Relaxed structures from a DFT study of one He atom in hydrogenated amorphous carbon (a-C:H) with 36% H (modelled as C96H54)

They can include metastable forms, forms that only their symmetry keeps from distorting, and reference structures, such as a clean host or a free molecule. Many lattices were held, and may come from another functional. Learned potentials proposed many of the starting structures, and made any amorphous part.

A cell of the film with one added He (96 C, 54 H and 1 He atoms), relaxed in r2SCAN+rVV10:
151
Lattice="10.5787 -0.1327 0.0461 -0.1333 10.3757 0.0288 0.0463 0.0286 10.0844" pbc="T T T"
C 0.4 3.865 0.124
C 8.767 4.685 0.083
C 3.675 1.171 0.18
C 4.028 6.947 0.173
H 6.415 7.842 0.314
H 5.6 3.561 0.438
H 4.933 6.367 0.372
C 10.253 1.012 0.494
C 2.923 3.519 0.518
C 1.516 6.794 0.46
C 8.553 9.331 0.526
C 8.026 2.483 0.641
C 1.481 3.019 0.648
C 2.829 6.042 0.625
C 0.033 6.366 0.627
H 5.639 0.604 0.768
C 1.257 1.674 0.777
C 7.667 3.945 0.824
C 10.125 4.794 0.809
C 2.525 0.867 0.925
H 7.168 1.854 0.901
C 4.078 8.302 0.906
C 2.645 8.818 0.919
C 9.657 10.014 0.947
H 8.389 8.392 1.05
H 0.651 8.561 1.05
C 9.274 1.924 1.358
C 1.511 7.974 1.38
H 4.498 4.486 1.647
H 3.014 5.782 1.648
H 10.215 6.707 1.579
H 9.845 2.715 1.829
H 10.163 9.624 1.826
C 2.442 10.031 1.756
H 4.452 2.762 1.872
C 3.823 3.657 1.865
H 7.509 4.301 1.851
H 9.998 4.588 1.883
H 4.565 8.269 1.886
H 8.927 1.308 2.195
H 9.056 8.369 2.666
H 1.206 5.435 2.822
C 1.268 7.689 2.878
H 0.207 7.811 3.064
C 2.265 9.919 3.099
C 1.715 6.328 3.176
C 3.446 3.805 3.335
H 6.567 7.932 3.272
H 7.37 6.37 3.385
He 6.75 0.479 3.479
H 2.247 0.463 3.637
C 8.68 8.082 3.632
C 2.902 6.279 3.776
C 7.367 7.391 3.802
H 3.538 2.87 3.892
H 4.203 8.051 3.906
C 2.044 8.592 3.858
C 3.388 4.912 4.105
C 3.268 7.687 4.349
H 9.529 5.44 4.389
H 9.834 2.861 4.46
H 5.18 6.074 4.563
H 8.119 3.161 4.708
C 9.265 8.398 4.789
C 9.118 3.338 5.144
H 5.611 8.883 5.077
C 10.385 9.304 5.11
C 1.223 8.908 5.198
C 9.351 4.834 5.278
H 1.534 5.399 5.323
C 7.164 7.391 5.332
H 0.585 6.875 5.436
C 3.602 4.978 5.597
C 4.904 5.892 5.607
H 7.096 6.362 5.67
C 10.118 0.023 5.806
C 3.467 7.785 5.95
C 5.966 8.194 5.855
H 5.694 5.263 6
C 8.427 7.975 5.955
C 2.116 9.816 5.989
H 4.563 3.035 6.055
C 2.263 5.509 6.114
C 1.01 7.593 6.137
C 0.516 1.147 6.188
C 1.821 0.773 6.274
C 4.856 7.238 6.33
C 8.757 0.12 6.378
C 3.26 9.209 6.406
H 5.628 0.499 6.51
H 0.802 3.247 6.466
C 3.978 3.853 6.467
C 9.221 5.352 6.514
H 2.549 1.498 6.636
C 9.228 2.776 6.58
H 6.769 3.844 6.592
C 2.355 6.928 6.636
C 7.921 9.325 6.619
H 7.354 1.677 6.762
C 0.102 2.473 6.808
H 1.867 4.881 6.911
C 9.183 6.908 6.892
C 8.399 1.486 6.995
C 6.47 9.04 7.083
H 5.764 2.259 7.173
C -0.062 7.772 7.217
H 10.249 8.701 7.319
C 8.761 4.119 7.431
C 5.476 10.208 7.412
C 7.233 4.16 7.53
C 4.008 9.76 7.573
H 6.944 5.198 7.698
H 3.628 0.317 7.81
C 3.809 3.983 7.809
H 8.618 6.887 7.813
C 5.2 7.067 7.87
H 5.484 6.027 8.033
C 2.76 6.668 8.186
C 6.372 8.009 8.244
C 5.685 2.246 8.257
C 0.305 2.295 8.314
H 7.278 7.417 8.259
H 1.353 2.041 8.488
H 10.31 0.078 8.616
C 8.506 1.343 8.576
C 4.358 2.876 8.617
C 3.096 5.088 8.555
C 0.36 7.406 8.584
C 5.932 0.757 8.674
C 6.81 3.269 8.733
C 4.01 7.357 8.708
C 3.807 8.864 8.806
C 9.115 3.832 8.902
C 7.4 0.427 9.025
C 10.01 1.06 9.001
C 10.484 3.359 9.108
C 1.734 7.405 9.115
H 1.751 9.684 9.128
C 8.141 2.637 9.199
C 2.402 8.861 9.438
H 9.019 7.109 9.478
C 10.074 6.932 9.573
C 6.28 8.665 9.661
C 3.716 2.53 9.759
H 6.182 5.105 9.805
C 7.444 9.664 9.758
C 2.957 4.867 9.88
H 8.394 5.68 9.926
C 4.815 9.225 9.936
C 5.026 0.371 10.01
C 6.472 4.072 10.02

A cell of the film with one added He (96 C, 54 H and 1 He atoms), relaxed in r2SCAN+rVV10:
151
Lattice="10.5787 -0.1327 0.0461 -0.1333 10.3757 0.0288 0.0463 0.0286 10.0844" pbc="T T T"
C 0.399 3.866 0.125
C 8.766 4.688 0.084
C 3.675 1.173 0.181
C 4.029 6.949 0.173
H 6.416 7.845 0.314
H 5.598 3.568 0.436
H 4.933 6.369 0.372
C 10.252 1.014 0.495
C 2.923 3.521 0.518
C 1.516 6.796 0.46
C 8.555 9.331 0.524
C 8.024 2.485 0.641
C 1.481 3.021 0.649
C 2.83 6.043 0.624
C 0.033 6.368 0.627
H 5.639 0.606 0.769
C 1.257 1.676 0.778
C 7.666 3.948 0.824
C 10.124 4.796 0.811
C 2.525 0.868 0.926
H 7.165 1.857 0.899
C 4.078 8.303 0.906
C 2.646 8.82 0.919
C 9.658 10.014 0.945
H 8.391 8.391 1.047
H 0.652 8.563 1.05
C 9.27 1.924 1.359
C 1.511 7.975 1.38
H 4.497 4.489 1.646
H 3.014 5.784 1.648
H 10.215 6.71 1.578
H 9.841 2.714 1.834
H 10.166 9.624 1.823
C 2.443 10.033 1.756
H 4.453 2.765 1.871
C 3.823 3.66 1.865
H 7.508 4.303 1.851
H 9.997 4.591 1.884
H 4.565 8.271 1.885
H 8.921 1.305 2.194
H 9.056 8.383 2.667
H 1.208 5.437 2.822
C 1.269 7.69 2.878
H 0.207 7.811 3.065
C 2.266 9.921 3.099
C 1.717 6.33 3.176
C 3.447 3.807 3.335
H 6.566 7.95 3.273
H 7.364 6.385 3.375
H 2.248 0.465 3.637
C 8.681 8.091 3.631
He 5.952 1.194 3.682
C 2.904 6.281 3.776
C 7.365 7.403 3.799
H 3.539 2.872 3.892
H 4.204 8.054 3.906
C 2.045 8.595 3.858
C 3.39 4.914 4.105
C 3.269 7.689 4.349
H 9.528 5.443 4.388
H 9.838 2.865 4.462
H 5.181 6.076 4.563
H 8.123 3.162 4.707
C 9.266 8.402 4.789
C 9.12 3.34 5.145
H 5.612 8.888 5.078
C 10.387 9.307 5.111
C 1.224 8.91 5.198
C 9.351 4.837 5.278
H 1.535 5.401 5.322
C 7.165 7.396 5.329
H 0.586 6.877 5.435
C 3.603 4.98 5.597
C 4.905 5.894 5.607
H 7.097 6.365 5.663
C 10.119 0.026 5.807
C 3.468 7.788 5.95
C 5.966 8.197 5.855
H 5.695 5.266 6
C 8.427 7.978 5.954
C 2.117 9.818 5.989
H 4.564 3.037 6.055
C 2.264 5.511 6.114
C 1.011 7.596 6.137
C 0.517 1.149 6.189
C 1.822 0.775 6.274
C 4.857 7.241 6.33
C 8.758 0.123 6.377
C 3.261 9.211 6.406
H 5.629 0.502 6.511
H 0.803 3.25 6.467
C 3.978 3.855 6.467
C 9.221 5.355 6.514
H 2.55 1.5 6.637
C 9.229 2.779 6.581
H 6.771 3.845 6.591
C 2.356 6.93 6.636
C 7.921 9.328 6.618
H 7.354 1.68 6.762
C 0.103 2.476 6.81
H 1.868 4.883 6.91
C 9.183 6.911 6.891
C 8.4 1.489 6.995
C 6.47 9.042 7.083
H 5.764 2.261 7.173
C -0.062 7.774 7.216
H 10.25 8.703 7.319
C 8.761 4.122 7.431
C 5.477 10.21 7.412
C 7.233 4.162 7.529
C 4.009 9.762 7.573
H 6.943 5.2 7.696
H 3.629 0.319 7.811
C 3.809 3.985 7.808
H 8.618 6.891 7.812
C 5.201 7.069 7.87
H 5.484 6.029 8.033
C 2.761 6.67 8.186
C 6.372 8.012 8.244
C 5.686 2.248 8.258
C 0.305 2.298 8.315
H 7.279 7.419 8.259
H 1.353 2.044 8.49
H 10.31 0.081 8.616
C 8.506 1.346 8.576
C 4.358 2.878 8.617
C 3.096 5.09 8.555
C 0.361 7.407 8.584
C 5.932 0.76 8.675
C 6.81 3.272 8.732
C 4.011 7.359 8.708
C 3.807 8.866 8.806
C 9.115 3.834 8.902
C 7.4 0.429 9.026
C 10.01 1.063 9.002
C 10.484 3.362 9.109
C 1.734 7.407 9.114
H 1.751 9.686 9.128
C 8.141 2.64 9.199
C 2.403 8.863 9.438
H 9.02 7.109 9.476
C 10.075 6.932 9.572
C 6.281 8.667 9.661
C 3.716 2.532 9.759
H 6.186 5.109 9.803
C 7.445 9.666 9.757
C 2.957 4.869 9.88
H 8.394 5.683 9.928
C 4.816 9.227 9.936
C 5.026 0.373 10.01
C 6.472 4.077 10.018

A cell of the film with one added He (96 C, 54 H and 1 He atoms), relaxed in r2SCAN+rVV10:
151
Lattice="10.5787 -0.1327 0.0461 -0.1333 10.3757 0.0288 0.0463 0.0286 10.0844" pbc="T T T"
C 0.399 3.881 0.126
C 8.766 4.703 0.085
C 3.675 1.189 0.182
C 4.028 6.964 0.174
H 6.415 7.859 0.315
H 5.597 3.583 0.437
H 4.933 6.384 0.373
C 10.252 1.029 0.496
C 2.922 3.536 0.52
C 1.516 6.811 0.461
C 8.554 9.347 0.525
C 8.024 2.5 0.642
C 2.829 6.059 0.625
C 0.033 6.383 0.628
C 1.48 3.036 0.65
H 5.639 0.621 0.77
C 1.256 1.691 0.779
C 7.666 3.963 0.825
C 10.124 4.811 0.811
C 2.525 0.884 0.927
H 7.165 1.872 0.9
C 4.078 8.318 0.907
C 2.645 8.835 0.92
C 9.657 10.03 0.947
H 8.391 8.406 1.048
H 0.652 8.578 1.051
C 9.27 1.94 1.36
C 1.511 7.99 1.381
H 4.496 4.505 1.647
H 3.014 5.8 1.649
H 10.214 6.725 1.579
H 9.841 2.729 1.834
H 10.165 9.639 1.824
C 2.442 10.048 1.757
H 4.452 2.78 1.872
C 3.823 3.675 1.866
H 7.508 4.319 1.851
H 9.997 4.606 1.885
H 4.565 8.286 1.886
H 8.92 1.321 2.195
H 9.055 8.394 2.667
H 1.206 5.453 2.823
C 1.268 7.706 2.878
H 0.207 7.828 3.065
C 2.265 9.936 3.1
C 1.715 6.345 3.177
C 3.446 3.821 3.336
H 6.566 7.957 3.274
H 7.368 6.394 3.381
H 2.247 0.48 3.638
He 6.118 1.115 3.606
C 8.68 8.103 3.632
C 2.902 6.295 3.778
C 7.365 7.413 3.801
H 3.538 2.886 3.893
H 4.203 8.067 3.906
C 2.044 8.61 3.859
C 3.388 4.928 4.106
C 3.267 7.704 4.35
H 9.531 5.458 4.39
H 9.838 2.88 4.462
H 5.18 6.092 4.564
H 8.122 3.178 4.708
C 9.265 8.416 4.79
C 9.12 3.356 5.146
H 5.612 8.902 5.078
C 10.386 9.322 5.111
C 1.223 8.925 5.199
C 9.352 4.852 5.279
H 1.534 5.417 5.324
C 7.164 7.41 5.331
H 0.585 6.892 5.437
C 3.602 4.995 5.598
C 4.904 5.909 5.607
H 7.096 6.379 5.668
C 10.118 0.041 5.807
C 5.966 8.212 5.856
H 5.694 5.281 6.001
C 3.467 7.803 5.951
C 8.427 7.993 5.955
C 2.116 9.833 5.99
H 4.559 3.05 6.057
C 2.263 5.526 6.115
C 1.011 7.611 6.138
C 0.517 1.164 6.19
C 1.821 0.79 6.275
C 4.856 7.256 6.331
C 8.757 0.138 6.378
C 3.26 9.226 6.407
H 5.628 0.517 6.511
H 0.803 3.265 6.468
C 3.977 3.87 6.468
C 9.221 5.37 6.515
H 2.549 1.515 6.638
C 9.228 2.794 6.582
H 6.77 3.861 6.592
C 2.355 6.945 6.637
C 7.921 9.343 6.62
H 7.354 1.695 6.763
C 0.102 2.491 6.81
H 1.867 4.898 6.912
C 9.183 6.926 6.892
C 8.399 1.504 6.996
C 6.469 9.057 7.084
H 5.763 2.277 7.174
C -0.062 7.789 7.218
H 10.249 8.719 7.32
C 8.761 4.137 7.432
C 5.476 10.225 7.413
C 7.233 4.177 7.53
C 4.008 9.777 7.574
H 6.943 5.215 7.697
H 3.628 0.334 7.811
C 3.81 4.001 7.81
H 8.618 6.906 7.813
C 5.2 7.084 7.87
H 5.484 6.044 8.034
C 2.76 6.685 8.187
C 6.372 8.026 8.245
C 0.304 2.312 8.316
C 5.685 2.264 8.258
H 7.278 7.433 8.26
H 1.353 2.059 8.49
H 10.31 0.096 8.617
C 8.505 1.361 8.577
C 4.357 2.894 8.618
C 3.095 5.105 8.556
C 0.36 7.422 8.585
C 5.931 0.775 8.676
C 6.81 3.287 8.733
C 4.01 7.374 8.709
C 3.807 8.881 8.807
C 9.115 3.849 8.903
C 7.399 0.444 9.026
C 10.01 1.078 9.002
C 10.484 3.377 9.11
C 1.733 7.422 9.116
H 1.751 9.701 9.129
C 8.141 2.655 9.2
C 2.402 8.878 9.439
H 9.019 7.125 9.477
C 10.074 6.948 9.573
C 6.28 8.682 9.661
C 3.715 2.547 9.759
H 6.185 5.124 9.804
C 7.444 9.681 9.758
C 2.956 4.884 9.881
H 8.394 5.698 9.928
C 4.815 9.242 9.937
C 5.026 0.388 10.012
C 6.471 4.091 10.02

A cell of the film with one added He (96 C, 54 H and 1 He atoms), relaxed in r2SCAN+rVV10:
151
Lattice="10.5787 -0.1327 0.0461 -0.1333 10.3757 0.0288 0.0463 0.0286 10.0844" pbc="T T T"
C 0.413 3.861 0.128
C 8.779 4.68 0.095
C 3.69 1.168 0.188
C 4.04 6.944 0.179
H 6.427 7.838 0.322
H 5.613 3.552 0.45
H 4.945 6.364 0.378
C 10.268 1.008 0.496
C 2.938 3.516 0.523
C 1.528 6.79 0.466
C 8.568 9.326 0.529
C 1.496 3.014 0.648
C 2.841 6.037 0.63
C 0.045 6.361 0.633
C 8.039 2.476 0.65
H 5.653 0.599 0.777
C 1.272 1.669 0.774
C 7.681 3.938 0.836
C 10.139 4.788 0.818
C 2.539 0.863 0.931
H 7.183 1.846 0.91
C 4.088 8.298 0.913
C 2.655 8.814 0.924
C 9.673 10.009 0.947
H 8.406 8.386 1.053
H 0.662 8.555 1.058
C 9.289 1.918 1.364
C 1.522 7.969 1.387
H 4.516 4.487 1.641
H 10.226 6.703 1.584
H 3.026 5.777 1.653
H 9.86 2.709 1.835
H 10.181 9.619 1.825
C 2.455 10.027 1.762
H 4.475 2.763 1.871
C 3.845 3.657 1.868
H 7.523 4.292 1.863
H 10.015 4.583 1.891
H 4.574 8.265 1.893
H 8.944 1.299 2.2
H 9.067 8.375 2.673
H 1.224 5.43 2.826
C 1.281 7.684 2.885
H 0.22 7.803 3.073
C 2.283 9.913 3.106
C 1.731 6.323 3.183
C 3.484 3.808 3.34
H 6.577 7.944 3.28
H 7.374 6.378 3.384
H 2.283 0.454 3.65
C 8.691 8.084 3.637
He 1.06 2.405 3.667
C 2.918 6.276 3.783
C 7.375 7.397 3.806
H 3.587 2.875 3.897
H 4.216 8.05 3.914
C 2.057 8.588 3.864
C 3.411 4.912 4.11
H 9.753 2.848 4.446
H 9.511 5.434 4.393
C 3.281 7.684 4.356
H 5.197 6.074 4.572
H 8.062 3.18 4.766
C 9.277 8.396 4.795
H 5.623 8.885 5.086
C 10.397 9.301 5.117
C 9.082 3.337 5.159
C 1.235 8.904 5.205
C 9.339 4.83 5.285
H 1.551 5.394 5.326
C 7.175 7.392 5.336
H 0.596 6.87 5.441
C 3.62 4.977 5.603
C 4.92 5.891 5.615
H 7.107 6.361 5.671
C 10.128 0.02 5.813
C 5.977 8.193 5.863
H 5.71 5.265 6.009
C 3.479 7.783 5.957
C 8.438 7.973 5.96
C 2.126 9.812 5.998
H 4.581 3.034 6.062
C 2.279 5.505 6.118
C 1.022 7.589 6.143
C 0.524 1.142 6.198
C 1.828 0.769 6.286
C 4.869 7.237 6.338
C 8.767 0.117 6.384
C 3.271 9.206 6.414
H 5.64 0.496 6.518
H 0.804 3.247 6.461
C 3.994 3.851 6.472
C 9.226 5.35 6.522
H 2.556 1.494 6.649
C 9.227 2.774 6.589
H 6.775 3.846 6.607
C 2.367 6.924 6.642
C 7.932 9.322 6.626
H 7.36 1.669 6.774
C 0.106 2.472 6.808
H 1.883 4.875 6.914
C 9.194 6.906 6.898
C 8.406 1.482 7.005
C 6.481 9.037 7.091
H 5.778 2.256 7.182
C -0.051 7.767 7.223
H 10.262 8.697 7.325
C 8.768 4.118 7.443
C 5.488 10.205 7.42
C 7.241 4.159 7.544
C 4.02 9.757 7.581
H 6.952 5.197 7.715
H 3.64 0.314 7.819
C 3.822 3.98 7.814
H 8.629 6.887 7.819
C 5.212 7.065 7.877
H 5.494 6.024 8.041
C 2.772 6.664 8.192
C 5.698 2.242 8.266
C 0.313 2.296 8.314
H 7.29 7.413 8.267
C 6.384 8.006 8.252
H 1.362 2.044 8.485
H 10.324 0.078 8.616
C 8.517 1.339 8.584
C 4.372 2.873 8.623
C 3.109 5.084 8.56
C 0.372 7.4 8.59
C 5.944 0.753 8.683
C 6.821 3.265 8.744
C 4.022 7.354 8.715
C 3.818 8.861 8.814
C 9.125 3.829 8.911
C 7.412 0.422 9.034
C 10.023 1.059 9.004
C 10.495 3.358 9.112
C 1.745 7.401 9.121
H 1.762 9.68 9.135
C 8.153 2.633 9.208
C 2.413 8.858 9.444
H 9.031 7.1 9.483
C 10.086 6.924 9.578
C 6.292 8.661 9.668
C 3.731 2.527 9.765
H 6.194 5.098 9.819
C 7.457 9.66 9.764
C 2.97 4.864 9.885
H 8.405 5.676 9.942
C 4.827 9.221 9.944
C 5.039 0.367 10.018
C 6.484 4.066 10.032

A cell of the film with one added He (96 C, 54 H and 1 He atoms), relaxed in r2SCAN+rVV10:
151
Lattice="10.5787 -0.1327 0.0461 -0.1333 10.3757 0.0288 0.0463 0.0286 10.0844" pbc="T T T"
C 0.38 3.87 0.132
C 8.748 4.692 0.09
C 3.657 1.178 0.188
C 4.01 6.953 0.179
H 6.396 7.849 0.32
H 5.579 3.571 0.443
H 4.914 6.373 0.378
C 10.233 1.018 0.501
C 2.904 3.525 0.525
C 1.497 6.8 0.466
C 8.536 9.336 0.53
C 8.006 2.489 0.648
C 2.81 6.048 0.631
C 0.014 6.372 0.634
C 1.462 3.025 0.656
H 5.62 0.61 0.776
C 1.238 1.68 0.784
C 7.648 3.952 0.831
C 10.106 4.8 0.817
C 2.506 0.873 0.933
H 7.147 1.861 0.906
C 4.059 8.307 0.913
C 2.626 8.824 0.925
C 9.639 10.018 0.952
H 8.372 8.395 1.053
H 0.632 8.567 1.057
C 9.252 1.929 1.366
C 1.492 7.979 1.387
H 10.196 6.714 1.585
H 4.478 4.494 1.653
H 2.995 5.788 1.654
H 9.823 2.718 1.84
H 10.147 9.628 1.83
C 2.423 10.037 1.762
H 4.434 2.771 1.879
C 3.804 3.665 1.872
H 7.489 4.307 1.857
H 9.978 4.595 1.89
H 4.546 8.275 1.892
H 8.903 1.31 2.2
H 9.035 8.384 2.673
H 1.188 5.441 2.828
C 1.249 7.695 2.884
H 0.188 7.816 3.071
C 2.245 9.925 3.105
C 1.697 6.334 3.182
C 3.426 3.812 3.341
H 6.547 7.945 3.279
H 7.349 6.383 3.386
H 2.229 0.469 3.644
C 8.661 8.093 3.638
He 5.551 0.987 3.717
C 2.884 6.285 3.783
C 7.347 7.402 3.807
H 3.518 2.877 3.898
H 4.185 8.058 3.912
C 2.025 8.599 3.864
C 3.369 4.918 4.111
H 9.509 5.447 4.395
C 3.249 7.693 4.355
H 9.819 2.869 4.468
H 5.162 6.08 4.57
H 8.103 3.166 4.713
C 9.246 8.405 4.796
H 5.593 8.891 5.084
C 10.367 9.311 5.117
C 9.101 3.344 5.151
C 1.205 8.914 5.205
C 9.332 4.841 5.284
H 1.516 5.405 5.329
C 7.146 7.398 5.337
H 0.566 6.881 5.442
C 3.583 4.984 5.604
C 4.885 5.898 5.613
H 7.078 6.368 5.673
C 10.1 0.03 5.813
C 5.947 8.201 5.862
H 5.676 5.27 6.006
C 3.449 7.792 5.956
C 8.408 7.982 5.961
C 2.098 9.822 5.996
H 4.543 3.04 6.061
C 2.244 5.515 6.121
C 0.992 7.6 6.144
C 0.498 1.153 6.196
C 1.802 0.779 6.281
C 4.838 7.244 6.337
C 8.739 0.126 6.384
C 3.242 9.215 6.412
H 5.61 0.506 6.518
H 0.784 3.254 6.474
C 3.959 3.859 6.473
C 9.202 5.359 6.52
H 2.53 1.505 6.644
C 9.209 2.783 6.587
H 6.751 3.85 6.598
C 2.337 6.934 6.643
C 7.902 9.332 6.625
H 7.335 1.684 6.769
C 0.084 2.48 6.816
H 1.849 4.887 6.918
C 9.164 6.915 6.898
C 8.38 1.493 7.002
C 6.451 9.046 7.09
H 5.745 2.265 7.18
C 10.498 7.645 7.269
H 10.23 8.707 7.326
C 8.742 4.126 7.438
C 5.458 10.214 7.419
C 7.214 4.166 7.536
C 3.99 9.766 7.58
H 6.924 5.204 7.703
H 3.609 0.323 7.817
C 3.79 3.989 7.815
H 8.599 6.895 7.819
C 5.182 7.073 7.876
H 5.465 6.033 8.039
C 2.742 6.674 8.193
C 0.286 2.302 8.322
C 5.666 2.252 8.264
H 7.259 7.422 8.266
C 6.353 8.015 8.251
H 1.334 2.048 8.496
H 10.292 0.085 8.623
C 8.487 1.35 8.583
C 4.339 2.882 8.624
C 3.077 5.094 8.561
C 0.342 7.411 8.591
C 5.913 0.764 8.681
C 6.791 3.276 8.739
C 3.992 7.363 8.714
C 3.788 8.87 8.813
C 9.096 3.838 8.909
C 7.381 0.433 9.032
C 9.991 1.067 9.008
C 10.465 3.366 9.116
C 1.715 7.411 9.121
H 1.732 9.69 9.135
C 8.122 2.644 9.205
C 2.383 8.867 9.444
H 9 7.114 9.483
C 10.055 6.937 9.579
C 6.261 8.671 9.667
C 3.697 2.536 9.766
H 6.166 5.113 9.81
C 7.426 9.67 9.764
C 2.938 4.873 9.886
H 8.375 5.687 9.934
C 4.797 9.231 9.943
C 5.007 0.377 10.018
C 6.453 4.08 10.025
